Relaxed point defects in Al2BeSiN4 (Pmn21)

Each is one defect in a periodic cell, named by the atoms that it adds and removes. Nearby atoms may have rearranged, and its site needn't be the most stable one. Unless it was free, the lattice is the bulk crystal's, which may come from another functional.

N in place of one Al atom (Al31Be16N65Si16, charge -3, atomic moments summing to 0.7 μB), loosely relaxed in r2SCAN:
128
Lattice="-5.999 0 9.6468 5.999 0 9.6468 -5.999 10.3764 0" pbc="T T T"
N -2.997 4.351 1.745
N -6.007 9.576 1.806
N -1.451 1.649 1.89
N -4.528 6.854 1.887
Al -1.475 3.458 2.381
Be -2.993 5.996 2.422
Al -4.501 8.682 2.407
Si -0.008 0.798 2.487
N -3.03 0.753 4.188
N -2.996 5.945 4.197
N -5.996 6.001 4.165
N -0.13 0.709 4.251
N -4.459 3.499 4.285
N -1.546 3.492 4.273
N -7.564 8.669 4.281
N -4.447 8.682 4.306
Al 1.478 1.672 4.522
Al -1.542 1.681 4.832
Si -2.992 4.323 4.812
Be 0.048 4.346 4.811
Al -4.489 6.879 4.815
Al -1.493 6.867 4.81
Be -6.047 9.531 4.885
Si -2.98 9.504 4.856
N -9.009 9.529 6.546
N 1.453 1.653 6.632
N -6.007 4.424 6.595
N -2.994 4.363 6.553
N 0.008 4.417 6.596
N -2.997 9.523 6.599
N -6.015 9.58 6.644
N -4.551 1.666 6.68
N -1.466 1.689 6.696
N -7.462 6.866 6.703
N -4.541 6.854 6.706
N -1.45 6.854 6.702
Be 2.985 0.83 7.228
Si -0.002 0.856 7.22
Al 1.499 3.445 7.165
Al -4.51 3.459 7.172
Al -1.485 3.486 7.208
Si -6.008 6.037 7.234
Si 0.008 6.026 7.235
Al -4.511 8.668 7.241
Al -1.481 8.676 7.248
Be -3.02 0.814 7.288
Be -2.991 5.992 7.267
Al -7.519 8.682 7.259
N -2.922 0.683 8.921
N -0.022 0.834 8.978
N 2.981 0.772 9.027
N -4.612 3.749 8.996
N -9.006 5.945 9.028
N -6.022 6.035 8.973
N -2.979 5.952 9.03
N 0.01 6.002 8.984
N -7.564 3.503 9.11
N -1.485 3.541 9.079
N 1.533 3.506 9.088
N -10.458 8.672 9.12
N -7.549 8.662 9.138
N -4.469 8.689 9.126
N -1.569 8.663 9.125
Al -1.633 1.714 9.612
Al 1.481 1.693 9.614
Al 4.555 1.665 9.626
Be 0.004 4.348 9.629
Si 2.986 4.319 9.636
Be -6.079 4.397 9.626
Al -7.516 6.884 9.643
Al -4.487 6.867 9.628
Al -1.5 6.877 9.64
Al 1.505 6.888 9.638
Si -3.002 9.527 9.639
Si -9.021 9.571 9.635
Be -6.039 9.566 9.646
Si -2.954 4.297 9.68
Be 0.039 9.609 9.668
N -4.03 2.87 9.973
N -6 4.402 11.402
N 0.015 4.412 11.435
N -2.936 4.465 11.447
N -9 9.542 11.399
N -6.015 9.606 11.43
N -3.006 9.551 11.394
N -1.474 1.691 11.521
N 1.448 1.671 11.515
N -7.455 6.841 11.533
N -4.544 6.862 11.521
N -1.438 6.865 11.531
Al -4.46 3.359 11.835
Si -0.026 0.855 12.042
Al 1.5 3.472 12.039
Al -7.506 8.664 12.038
Al -4.518 8.675 12.024
Al -1.498 8.667 12.037
Be -3.018 0.786 12.131
Be 3 0.818 12.062
N -4.513 1.557 12.116
Al -1.493 3.492 12.058
Si -5.985 6.003 12.052
Be -2.984 6.018 12.095
Si 0.009 6.03 12.061
N -0.004 0.809 13.79
N -5.994 5.993 13.8
N -2.917 0.716 13.92
N -1.537 3.508 13.947
N -4.464 3.562 13.925
N -2.993 5.971 13.861
N -7.533 8.664 13.937
N -4.472 8.686 13.913
Al -1.487 1.691 14.489
Al 1.486 1.677 14.457
Si -3.02 4.334 14.458
Be -0.016 4.36 14.483
Al -4.497 6.884 14.453
Al -1.506 6.882 14.466
Be -6.003 9.542 14.483
Si -3.014 9.509 14.461
N -2.994 4.37 16.219
N -5.996 9.592 16.236
N -4.541 6.862 16.345
N -1.448 1.681 16.357
Al -1.496 3.475 16.869
Be -3.003 5.999 16.893
Al -4.508 8.682 16.882
Si 0.011 0.833 16.957
N -0.084 0.713 18.616

N in place of one Si atom (Al32Be16N65Si15, charge +1), loosely relaxed in r2SCAN:
128
Lattice="-5.999 0 9.6468 5.999 0 9.6468 -5.999 10.3764 0" pbc="T T T"
N -2.982 4.337 1.762
N -1.266 1.598 1.938
N -4.558 6.92 1.896
N -6 9.834 1.878
N -0.002 0.865 2.423
Al -1.454 3.489 2.423
Be -2.981 6.021 2.444
Al -4.495 8.742 2.426
N -0.002 0.838 3.944
N -3.009 0.764 4.199
N -6 6.008 4.173
N -2.999 5.963 4.208
N -4.462 3.514 4.299
N -1.543 3.518 4.296
N -7.541 8.709 4.305
N -4.46 8.709 4.305
Al 1.511 1.705 4.75
Al -1.514 1.705 4.751
Si -3.007 4.344 4.835
Al -4.496 6.887 4.819
Al -1.503 6.888 4.83
Be -6 9.511 4.791
Si -2.991 9.526 4.844
Be -0.001 4.375 4.852
N -6 4.413 6.629
N -3.004 4.371 6.583
N -0.001 4.423 6.616
N -9.006 9.563 6.588
N -6 9.617 6.573
N -2.995 9.563 6.588
N -4.539 1.675 6.702
N -1.448 1.671 6.654
N 1.446 1.671 6.653
N -7.458 6.867 6.711
N -4.541 6.867 6.712
N -1.461 6.868 6.723
Be -3.009 0.827 7.243
Be 3.007 0.828 7.243
Si -0.001 0.851 7.218
Al -4.504 3.483 7.237
Al -1.495 3.485 7.212
Al 1.493 3.484 7.212
Si -6 6.036 7.245
Al -7.495 8.681 7.218
Al -4.505 8.681 7.218
Al -1.494 8.678 7.241
Be -2.998 6.012 7.263
Si -0.001 6.037 7.253
N -6 0.808 8.963
N -3.009 0.783 9.043
N -0.001 0.821 8.969
N 3.008 0.784 9.044
N -9.002 5.956 9.045
N -6 6.002 8.994
N -2.998 5.956 9.045
N -0.001 6.009 9
N -7.536 3.491 9.144
N -4.465 3.491 9.143
N -1.542 3.508 9.111
N 1.54 3.509 9.111
N -10.473 8.719 9.149
N -7.542 8.704 9.114
N -4.458 8.705 9.114
N -1.528 8.719 9.149
Al -4.533 1.675 9.641
Al -1.502 1.704 9.636
Al 1.501 1.704 9.635
Al 4.532 1.675 9.642
Al -7.502 6.888 9.639
Al -4.498 6.888 9.639
Be -0.001 9.613 9.644
Si -3.002 4.33 9.657
Si 3 4.329 9.657
Be -6 4.367 9.673
Be -0.002 4.37 9.662
Al -1.501 6.895 9.65
Al 1.499 6.895 9.65
Si -8.994 9.536 9.655
Si -3.006 9.536 9.655
Be -6 9.556 9.661
N -3.019 4.339 11.409
N -6 4.434 11.442
N -0.001 4.436 11.443
N -8.986 9.569 11.405
N -6 9.606 11.438
N -3.015 9.569 11.405
N -1.47 1.679 11.532
N 1.468 1.678 11.532
N -7.461 6.867 11.534
N -4.54 6.867 11.534
N -1.443 6.92 11.543
N -4.731 1.598 11.584
Be -2.979 0.767 12.111
Si -0.002 0.845 12.068
Be 2.973 0.767 12.111
Al -4.546 3.489 12.069
Al -1.495 3.495 12.057
Al 1.492 3.494 12.057
Si -6 6.048 12.072
Be -3.02 6.022 12.091
Si -0.001 6.06 12.074
Al -7.49 8.672 12.058
Al -4.51 8.672 12.058
Al -1.507 8.743 12.072
N -2.992 0.763 13.847
N -0.001 0.815 13.813
N -6 6.009 13.82
N -4.458 3.519 13.943
N -1.54 3.514 13.946
N -3.003 5.963 13.855
N -7.541 8.697 13.949
N -4.459 8.697 13.949
Al -1.499 1.705 14.461
Al 1.497 1.706 14.461
Si -2.994 4.345 14.482
Be -0.002 4.366 14.498
Al -4.499 6.888 14.476
Al -1.504 6.887 14.465
Be -6 9.547 14.493
Si -3.01 9.527 14.49
N -2.998 4.371 16.231
N -1.461 1.676 16.349
N -6 9.6 16.263
N -4.54 6.868 16.37
Si -0.001 0.846 16.867
Al -1.497 3.484 16.884
Be -3.003 6.012 16.91
Al -4.508 8.678 16.888

N in place of one Si atom (Al32Be16N65Si15, charge -1), loosely relaxed in r2SCAN:
128
Lattice="-5.999 0 9.6468 5.999 0 9.6468 -5.999 10.3764 0" pbc="T T T"
N -3.053 4.504 1.75
N -1.967 1.893 1.808
N -4.553 6.906 1.894
N -5.887 9.737 1.89
Al -1.581 3.517 2.371
Be -3.013 6.051 2.433
Al -4.452 8.696 2.437
N 0.242 0.752 2.478
N 0.113 0.754 4.008
N -3.025 0.759 4.199
N -5.991 6.006 4.171
N -2.993 5.962 4.221
N -4.451 3.51 4.285
N -1.526 3.54 4.286
N -7.53 8.712 4.299
N -4.421 8.679 4.317
Al -1.467 1.68 4.607
Al 1.54 1.683 4.779
Si -2.992 4.331 4.83
Be -0.006 4.36 4.839
Al -4.486 6.876 4.83
Al -1.495 6.879 4.832
Be -5.953 9.536 4.799
Si -2.97 9.514 4.851
N -1.435 1.663 6.603
N -5.989 4.415 6.619
N -3.003 4.363 6.586
N 0.004 4.42 6.62
N -2.983 9.546 6.592
N -8.998 9.554 6.581
N -5.981 9.606 6.588
N -4.549 1.673 6.714
N 1.46 1.675 6.671
N -7.448 6.867 6.696
N -4.533 6.859 6.719
N -1.456 6.865 6.727
Be -2.997 0.826 7.225
Si 0 0.853 7.208
Al -4.503 3.474 7.249
Al -1.491 3.46 7.189
Al 1.5 3.482 7.222
Si -5.996 6.034 7.245
Al -7.484 8.682 7.209
Al -4.495 8.675 7.228
Be 2.998 0.819 7.254
Be -2.992 6.002 7.27
Si 0.003 6.033 7.257
Al -1.483 8.678 7.26
N -6.042 0.844 9.027
N -3.011 0.775 9.03
N -0.007 0.826 8.963
N 2.977 0.759 8.984
N -9.004 5.987 9.014
N -5.996 6.005 8.993
N 0.001 6.012 9.004
N -1.546 3.5 9.103
N 1.544 3.519 9.118
N -7.541 3.551 9.101
N -2.994 5.95 9.051
N -10.458 8.72 9.139
N -7.53 8.703 9.104
N -4.457 8.693 9.119
N -4.465 3.48 9.153
N -1.526 8.712 9.157
Al -1.508 1.694 9.639
Al -7.499 6.892 9.636
Al -4.495 6.885 9.645
Al -4.531 1.658 9.698
Al 1.511 1.701 9.653
Al 4.426 1.734 9.727
Si -3.005 4.32 9.663
Be -6.023 4.355 9.671
Be 0 4.365 9.666
Si 2.999 4.365 9.66
Al -1.5 6.898 9.664
Al 1.502 6.904 9.651
Si -8.983 9.53 9.657
Si -3.004 9.546 9.657
Be -5.997 9.558 9.657
Be 0.01 9.636 9.72
N -3.028 4.333 11.414
N -6.017 4.4 11.446
N -0.019 4.434 11.444
N -8.955 9.536 11.405
N -6.002 9.6 11.442
N -3.015 9.569 11.396
N -1.511 1.663 11.536
N 1.331 1.691 11.521
N -7.443 6.866 11.531
N -4.541 6.86 11.538
N -4.518 1.523 11.633
N -1.446 6.922 11.552
Be 2.917 0.892 12.041
Al 1.511 3.489 12.023
Be -2.978 0.785 12.102
Si -0.049 0.845 12.07
Al -4.554 3.423 12.064
Al -1.503 3.479 12.054
Si -5.997 6.02 12.068
Be -3.015 6.017 12.085
Si -0.001 6.057 12.068
Al -7.47 8.658 12.064
Al -4.495 8.681 12.054
Al -1.465 8.795 12.058
N -0.008 0.806 13.822
N -5.993 6.002 13.819
N -2.958 0.748 13.873
N -4.454 3.504 13.945
N -1.537 3.508 13.946
N -2.998 5.959 13.853
N -7.516 8.686 13.957
N -4.455 8.695 13.95
Al -1.498 6.895 14.446
Al -1.489 1.7 14.482
Al 1.504 1.698 14.459
Si -2.997 4.338 14.476
Be 0.012 4.362 14.488
Al -4.495 6.889 14.469
Si -2.998 9.536 14.477
Be -5.993 9.555 14.504
N -3.001 4.378 16.221
N -5.998 9.613 16.288
N -1.459 1.686 16.361
N -4.545 6.873 16.362
Si -0.013 0.86 16.92
Al -1.497 3.497 16.881
Be -3 6.021 16.901
Al -4.501 8.686 16.891

N in place of one Si atom (Al32Be16N65Si15, charge -3), loosely relaxed in r2SCAN:
128
Lattice="-5.999 0 9.6468 5.999 0 9.6468 -5.999 10.3764 0" pbc="T T T"
N -2.031 1.821 1.712
N -6.013 9.393 1.655
N -2.968 4.437 1.783
N -4.514 6.831 1.899
Al -4.561 8.706 2.35
Al -1.428 3.341 2.398
Be -3.002 5.995 2.421
N 0.411 1.819 2.942
N -3.023 0.765 4.206
N 0.06 0.884 4.158
N -5.986 6.008 4.164
N -2.989 5.955 4.22
N -4.44 3.506 4.284
N -1.516 3.518 4.317
N -7.542 8.721 4.268
N -4.452 8.702 4.264
Be -5.966 9.595 4.683
Al -1.496 1.69 4.752
Al 1.503 1.786 4.78
Si -2.979 4.327 4.825
Al -4.483 6.898 4.787
Al -1.499 6.884 4.812
Si -3.014 9.54 4.81
Be 0.022 4.372 4.87
N -5.97 4.418 6.611
N -2.996 4.36 6.586
N -8.997 9.555 6.562
N -5.992 9.634 6.573
N -3.007 9.55 6.55
N -4.552 1.666 6.698
N -1.464 1.67 6.688
N 1.473 1.703 6.704
N 0.01 4.416 6.653
N -7.431 6.88 6.694
N -4.53 6.867 6.69
N -1.452 6.85 6.702
Be 2.973 0.814 7.241
Si 0.013 0.868 7.224
Al -1.493 3.473 7.232
Al 1.53 3.497 7.245
Si -5.983 6.037 7.235
Al -7.48 8.697 7.201
Al -4.514 8.684 7.2
Al -1.513 8.668 7.212
Be -3.011 0.822 7.253
Al -4.493 3.464 7.25
Be -2.997 5.995 7.26
Si 0.006 6.036 7.257
N 2.96 0.716 8.947
N -6.044 0.805 8.989
N -3.028 0.767 9.038
N -0.002 0.827 8.981
N -3.007 5.928 9.039
N -8.988 5.957 9.035
N -5.993 6.002 8.981
N 0.002 6.006 9.004
N -7.508 3.525 9.101
N -4.465 3.466 9.139
N -1.552 3.501 9.133
N 1.567 3.509 9.143
N -10.411 8.668 9.071
N -7.527 8.704 9.097
N -4.499 8.679 9.094
N -1.609 8.653 9.067
Al -1.521 1.686 9.644
Al -7.495 6.89 9.631
Al -4.497 6.877 9.641
Si -9.002 9.516 9.648
Be -6.009 9.549 9.649
Si -3.027 9.506 9.628
Al -4.571 1.631 9.737
Al 1.539 1.687 9.675
Al 4.428 1.671 9.674
Be -5.999 4.331 9.678
Si -3.024 4.309 9.696
Si 3.041 4.329 9.7
Be 0.014 4.353 9.689
Al -1.512 6.882 9.664
Al 1.512 6.89 9.662
Be -0.031 9.523 9.728
N -5.985 4.405 11.438
N -3.03 4.355 11.441
N -8.988 9.526 11.39
N -3.051 9.522 11.368
N -6.028 9.588 11.44
N -1.505 1.659 11.538
N 1.321 1.664 11.539
N 0.005 4.398 11.453
N -1.493 6.82 11.548
N -7.441 6.859 11.522
N -4.551 6.853 11.532
N -4.407 1.635 11.601
Be 2.934 0.845 12.022
Al 1.553 3.464 12.018
Al -7.512 8.653 12.045
Al -4.521 8.666 12.04
Al -1.473 8.729 11.996
Be -3.012 0.814 12.096
Si -0.065 0.831 12.071
Al -1.51 3.479 12.055
Si -6.002 6.005 12.059
Be -2.985 5.997 12.08
Si 0.003 6.034 12.052
Al -4.554 3.425 12.179
N -0.027 0.805 13.824
N -5.995 6.01 13.815
N -2.998 0.788 13.868
N -2.968 5.996 13.873
N -7.549 8.695 13.939
N -4.466 8.697 13.939
N -1.519 3.528 13.959
N -4.393 3.627 14.056
Al 1.494 1.692 14.446
Al -1.475 6.928 14.439
Al -1.511 1.709 14.474
Si -2.946 4.396 14.528
Be 0.03 4.366 14.479
Al -4.489 6.888 14.457
Si -2.998 9.534 14.457
Be -6.013 9.554 14.491
N -2.953 4.403 16.271
N -4.541 6.858 16.348
N -6.007 9.6 16.26
N -1.457 1.684 16.35
Si -0.013 0.844 16.907
Al -1.465 3.491 16.894
Be -2.977 6.017 16.929
Al -4.498 8.673 16.861

N in place of one Si atom (Al32Be16N65Si15, charge -5), loosely relaxed in r2SCAN:
128
Lattice="-5.999 0 9.6468 5.999 0 9.6468 -5.999 10.3764 0" pbc="T T T"
N -6.001 9.192 1.371
N -3.008 4.454 1.767
N -1.763 1.824 1.862
N -4.521 6.862 1.927
Al -1.513 3.477 2.396
Be -3.036 6.037 2.44
Al -4.577 8.793 2.432
N -6.001 10.005 2.698
N -3.022 0.758 4.199
N -6.001 6.003 4.193
N -2.995 5.954 4.219
N -4.448 3.514 4.285
N -1.53 3.538 4.308
N -7.65 8.622 4.325
N -4.353 8.623 4.324
Be -5.996 9.631 4.296
Al -1.512 1.693 4.774
Al 1.513 1.696 4.774
Si -2.987 4.339 4.833
Be -0.003 4.354 4.85
Al -4.486 6.884 4.834
Al -1.504 6.897 4.791
Si -2.995 9.524 4.83
N 0.001 0.782 4.945
N -6.001 4.418 6.619
N -3.008 4.386 6.585
N -0.002 4.418 6.646
N -9.006 9.568 6.572
N -2.996 9.568 6.571
N -4.555 1.694 6.679
N -1.581 1.73 6.746
N 1.576 1.727 6.745
N -7.473 6.839 6.731
N -4.528 6.838 6.731
N -1.452 6.862 6.679
N -6 9.487 6.84
Si -0.004 0.823 6.872
Al -4.502 3.484 7.237
Si -0.002 6.045 7.249
Al -7.506 8.671 7.249
Al -4.494 8.67 7.25
Al -1.506 8.682 7.179
Be -2.997 0.847 7.267
Be 2.994 0.848 7.266
Al -1.514 3.484 7.252
Al 1.509 3.483 7.251
Si -6.001 6.04 7.257
Be -3.005 6.015 7.266
N -0.001 0.855 8.912
N -3.021 0.767 9.012
N 3.019 0.768 9.013
N -6 0.869 8.969
N -9.011 5.98 9.037
N -6 6.021 9.006
N -2.989 5.981 9.038
N -0.001 6.038 9
N -10.411 8.681 9.012
N -1.588 8.681 9.012
N -7.537 3.54 9.108
N -4.466 3.54 9.109
N -1.549 3.542 9.145
N 1.545 3.543 9.144
N -7.568 8.688 9.144
N -4.431 8.689 9.145
Be -0.001 9.584 9.507
Al -1.491 1.684 9.59
Al 1.489 1.684 9.591
Si -9.021 9.535 9.643
Si -2.977 9.536 9.644
Be -6 9.611 9.56
Be -6.001 4.362 9.671
Si -3.011 4.36 9.675
Be -0.002 4.383 9.686
Si 3.007 4.359 9.676
Al -7.513 6.903 9.653
Al -4.487 6.904 9.653
Al -1.495 6.94 9.684
Al 1.494 6.939 9.684
Al -4.495 1.698 9.754
Al 4.494 1.697 9.756
N -6.001 4.432 11.442
N -2.996 4.452 11.414
N -9.013 9.559 11.384
N -6 9.614 11.427
N -2.987 9.559 11.385
N -1.423 1.687 11.505
N 1.42 1.687 11.505
N -4.238 1.824 11.508
N -0.002 4.429 11.458
N -7.452 6.881 11.545
N -4.548 6.881 11.545
N -1.482 6.86 11.575
Be -3.038 0.876 12.041
Si -0.002 0.865 12.03
Be 3.037 0.873 12.042
Al -4.491 3.476 12.043
Al -1.523 3.481 12.017
Al 1.519 3.482 12.016
Al -7.511 8.706 12.027
Al -4.49 8.706 12.027
Si -6.001 6.039 12.064
Be -2.967 6.035 12.087
Si -0.001 6.061 12.078
Al -1.424 8.791 12.08
N -2.978 0.757 13.847
N -0.001 0.827 13.794
N -6.001 6.006 13.812
N -1.555 3.514 13.932
N -3.008 5.953 13.867
N -7.507 8.711 13.936
N -4.493 8.712 13.938
N -4.473 3.539 13.955
Al -1.509 1.696 14.442
Al 1.507 1.696 14.442
Al -4.498 6.897 14.438
Si -3.016 4.339 14.481
Be -0.002 4.368 14.484
Al -1.517 6.883 14.481
Si -3.006 9.526 14.479
Be -6 9.565 14.464
N -2.996 4.385 16.232
N -6 9.627 16.248
N -1.447 1.694 16.327
N -4.55 6.862 16.327
Al -4.496 8.682 16.827
Si -0.002 0.881 16.887
Al -1.501 3.484 16.884
Be -2.996 6.015 16.912

N in place of one Si atom (Al32Be16N65Si15, charge -2, atomic moments summing to 0.7 μB), loosely relaxed in r2SCAN:
128
Lattice="-5.999 0 9.6468 5.999 0 9.6468 -5.999 10.3764 0" pbc="T T T"
N -6 9.405 1.672
N -1.883 1.787 1.787
N -2.989 4.417 1.771
N -4.518 6.829 1.898
Al -1.475 3.411 2.397
Be -3.012 6.003 2.423
Al -4.554 8.697 2.358
N 0.312 1.726 2.826
N 0.116 0.946 4.085
N -3.003 0.77 4.205
N -5.993 6.005 4.166
N -2.995 5.959 4.215
N -4.448 3.508 4.288
N -1.525 3.533 4.31
N -7.529 8.729 4.273
N -4.443 8.704 4.273
Al -1.483 1.709 4.739
Be -5.953 9.587 4.681
Si -2.991 4.336 4.829
Al -4.49 6.896 4.79
Al -1.499 6.877 4.812
Si -2.996 9.524 4.823
Al 1.575 1.754 4.868
Be 0.008 4.366 4.861
N -5.985 4.413 6.616
N -3.007 4.361 6.587
N 0.006 4.415 6.641
N -8.995 9.561 6.565
N -5.988 9.64 6.559
N -3.002 9.552 6.563
N -4.548 1.666 6.702
N -1.455 1.675 6.675
N 1.473 1.694 6.734
N -7.443 6.88 6.69
N -4.537 6.869 6.692
N -1.457 6.853 6.701
Si 0 0.862 7.233
Al -1.498 3.479 7.225
Si -5.992 6.037 7.229
Al -7.48 8.697 7.199
Al -4.511 8.685 7.204
Al -1.507 8.667 7.222
Be -3.013 0.825 7.252
Be 2.997 0.811 7.261
Al -4.502 3.465 7.251
Al 1.516 3.504 7.253
Be -3.001 6.001 7.257
Si 0.001 6.038 7.252
N 2.969 0.739 8.983
N -6.033 0.807 9.001
N -0.016 0.821 8.983
N -3.013 5.935 9.035
N -8.994 5.96 9.025
N -6 5.999 8.976
N -0.003 6.006 8.999
N -3.029 0.772 9.051
N -7.529 3.514 9.107
N -4.471 3.468 9.146
N -1.553 3.5 9.126
N 1.554 3.51 9.14
N -10.414 8.67 9.077
N -7.525 8.705 9.098
N -4.496 8.689 9.099
N -1.602 8.66 9.078
Al -7.5 6.89 9.628
Al -4.503 6.882 9.635
Si -9 9.513 9.649
Si -3.022 9.513 9.636
Al -4.564 1.639 9.734
Al -1.523 1.69 9.652
Al 1.511 1.687 9.655
Al 4.451 1.671 9.69
Be -6.011 4.343 9.67
Si -3.022 4.316 9.679
Si 3.024 4.339 9.681
Be 0.002 4.359 9.681
Al -1.516 6.883 9.66
Al 1.506 6.89 9.658
Be -6.009 9.545 9.658
Be -0.023 9.516 9.728
N -6.004 4.415 11.431
N -3.029 4.351 11.426
N -0.007 4.402 11.447
N -8.985 9.531 11.396
N -3.039 9.532 11.377
N -6.018 9.593 11.445
N -1.504 1.658 11.547
N 1.363 1.673 11.529
N -1.495 6.826 11.547
N -7.452 6.861 11.522
N -4.55 6.856 11.528
N -4.464 1.632 11.648
Be 2.963 0.832 12.042
Al 1.523 3.477 12.029
Al -7.504 8.655 12.05
Al -4.51 8.667 12.045
Al -1.465 8.726 12.001
Be -3.01 0.781 12.117
Si -0.041 0.838 12.068
Al -4.557 3.469 12.125
Al -1.511 3.48 12.056
Si -6.006 6.021 12.053
Be -2.991 6.003 12.075
Si -0.003 6.035 12.056
N -0.004 0.806 13.819
N -5.994 6.004 13.808
N -2.973 0.772 13.881
N -2.984 5.978 13.863
N -7.534 8.69 13.944
N -4.456 8.698 13.943
N -1.527 3.517 13.954
N -4.419 3.559 14.006
Al -1.486 6.92 14.433
Al -1.484 1.704 14.477
Al 1.508 1.695 14.453
Si -2.967 4.371 14.502
Be 0.019 4.365 14.484
Al -4.493 6.887 14.456
Si -2.99 9.538 14.461
Be -5.999 9.55 14.496
N -2.975 4.387 16.247
N -4.543 6.86 16.345
N -6.002 9.6 16.267
N -1.455 1.678 16.356
Si -0.007 0.843 16.914
Al -1.481 3.486 16.891
Be -2.989 6.019 16.911
Al -4.494 8.672 16.865

N in place of one Si atom (Al32Be16N65Si15, charge -4, atomic moments summing to 0.7 μB), loosely relaxed in r2SCAN:
128
Lattice="-5.999 0 9.6468 5.999 0 9.6468 -5.999 10.3764 0" pbc="T T T"
N -6.001 9.27 1.481
N -3.004 4.443 1.763
N -1.724 1.79 1.882
N -4.527 6.874 1.901
Al -1.509 3.465 2.398
Be -3.024 6.031 2.432
Al -4.502 8.759 2.42
N -6 10.008 2.707
N -3.025 0.765 4.204
N -6 6.012 4.179
N -3.002 5.965 4.213
N -4.452 3.516 4.284
N -1.536 3.549 4.306
N -7.619 8.646 4.302
N -4.382 8.647 4.302
Be -6 9.66 4.39
Al -1.526 1.716 4.787
Al 1.523 1.717 4.787
Si -2.993 4.347 4.83
Be -0.002 4.357 4.847
Al -4.492 6.89 4.829
Al -1.504 6.896 4.793
Si -2.998 9.535 4.831
N -0.001 0.824 4.925
N -6.001 4.418 6.616
N -3.012 4.389 6.581
N -0.002 4.417 6.64
N -9.003 9.56 6.572
N -2.999 9.561 6.572
N -4.559 1.689 6.691
N -1.582 1.73 6.749
N 1.58 1.729 6.749
N -7.469 6.845 6.721
N -4.531 6.845 6.721
N -1.454 6.864 6.684
N -6 9.494 6.793
Si -0.001 0.835 6.883
Al -4.503 3.483 7.238
Al -1.516 3.49 7.247
Al 1.512 3.489 7.247
Si -0.001 6.042 7.241
Al -7.5 8.672 7.247
Al -4.501 8.672 7.247
Al -1.506 8.68 7.191
Be -3 0.849 7.268
Be 2.997 0.85 7.268
Si -6 6.038 7.25
Be -3.011 6.013 7.257
N -0.002 0.846 8.901
N -6 0.839 8.993
N -3.023 0.766 9.014
N 3.02 0.766 9.015
N -9.001 5.972 9.029
N -6 6.016 8.999
N -2.999 5.972 9.029
N -0.001 6.028 8.992
N -10.433 8.682 9.043
N -1.567 8.682 9.043
N -7.534 3.528 9.112
N -4.467 3.528 9.112
N -1.549 3.539 9.14
N 1.546 3.539 9.141
N -7.567 8.687 9.137
N -4.434 8.688 9.137
Be -0.001 9.552 9.53
Al -1.49 1.684 9.583
Al 1.487 1.684 9.583
Al -7.508 6.898 9.649
Al -4.492 6.899 9.649
Si -9.015 9.536 9.64
Si -2.986 9.535 9.64
Be -6.001 9.61 9.568
Be -6.001 4.357 9.673
Si -3.012 4.351 9.671
Be -0.002 4.375 9.677
Si 3.01 4.351 9.671
Al -1.507 6.912 9.656
Al 1.505 6.912 9.655
Al -4.496 1.694 9.759
Al 4.495 1.694 9.759
N -6 4.427 11.443
N -2.999 4.443 11.41
N -0.002 4.434 11.449
N -8.995 9.566 11.382
N -6.001 9.618 11.425
N -3.007 9.566 11.382
N -1.425 1.69 11.501
N 1.422 1.69 11.501
N -4.279 1.789 11.528
N -7.451 6.879 11.54
N -4.549 6.879 11.54
N -1.475 6.874 11.548
Be -3.027 0.886 12.045
Si -0.002 0.868 12.031
Be 3.024 0.886 12.045
Al -4.494 3.464 12.045
Al -1.519 3.486 12.017
Al 1.515 3.485 12.017
Al -7.497 8.701 12.029
Al -4.504 8.7 12.029
Si -6.001 6.034 12.064
Be -2.977 6.031 12.079
Si -0.002 6.06 12.068
Al -1.5 8.759 12.067
N -0.001 0.826 13.795
N -6 6.009 13.813
N -2.977 0.765 13.851
N -1.55 3.516 13.931
N -3 5.965 13.859
N -7.52 8.71 13.936
N -4.482 8.711 13.936
N -4.466 3.549 13.954
Al -4.497 6.897 14.44
Al -1.503 1.699 14.451
Al 1.501 1.699 14.451
Si -3.008 4.347 14.477
Be -0.002 4.367 14.479
Al -1.51 6.89 14.476
Si -3.004 9.534 14.478
Be -6.001 9.566 14.469
N -2.991 4.388 16.228
N -1.443 1.689 16.338
N -4.547 6.863 16.33
N -6.001 9.62 16.255
Al -4.497 8.679 16.838
Si -0.002 0.87 16.902
Al -1.5 3.483 16.885
Be -2.99 6.012 16.904
